Relaxed crystal structures

SbPO4 (P21/m), relaxed in BEEF-vdW:
{"group": "P2_1/m", "cell": {"a": 5.348, "b": 6.924, "c": 4.88, "beta": 95.39}, "sites": [["Sb", "2e", 0.2006, 0.25, 0.1986], ["P", "2e", 0.6143, 0.25, 0.722], ["O", "2e", 0.3445, 0.25, 0.8266], ["O", "2e", 0.5589, 0.25, 0.4007], ["O", "4f", 0.7677, 0.0719, 0.8179]]}
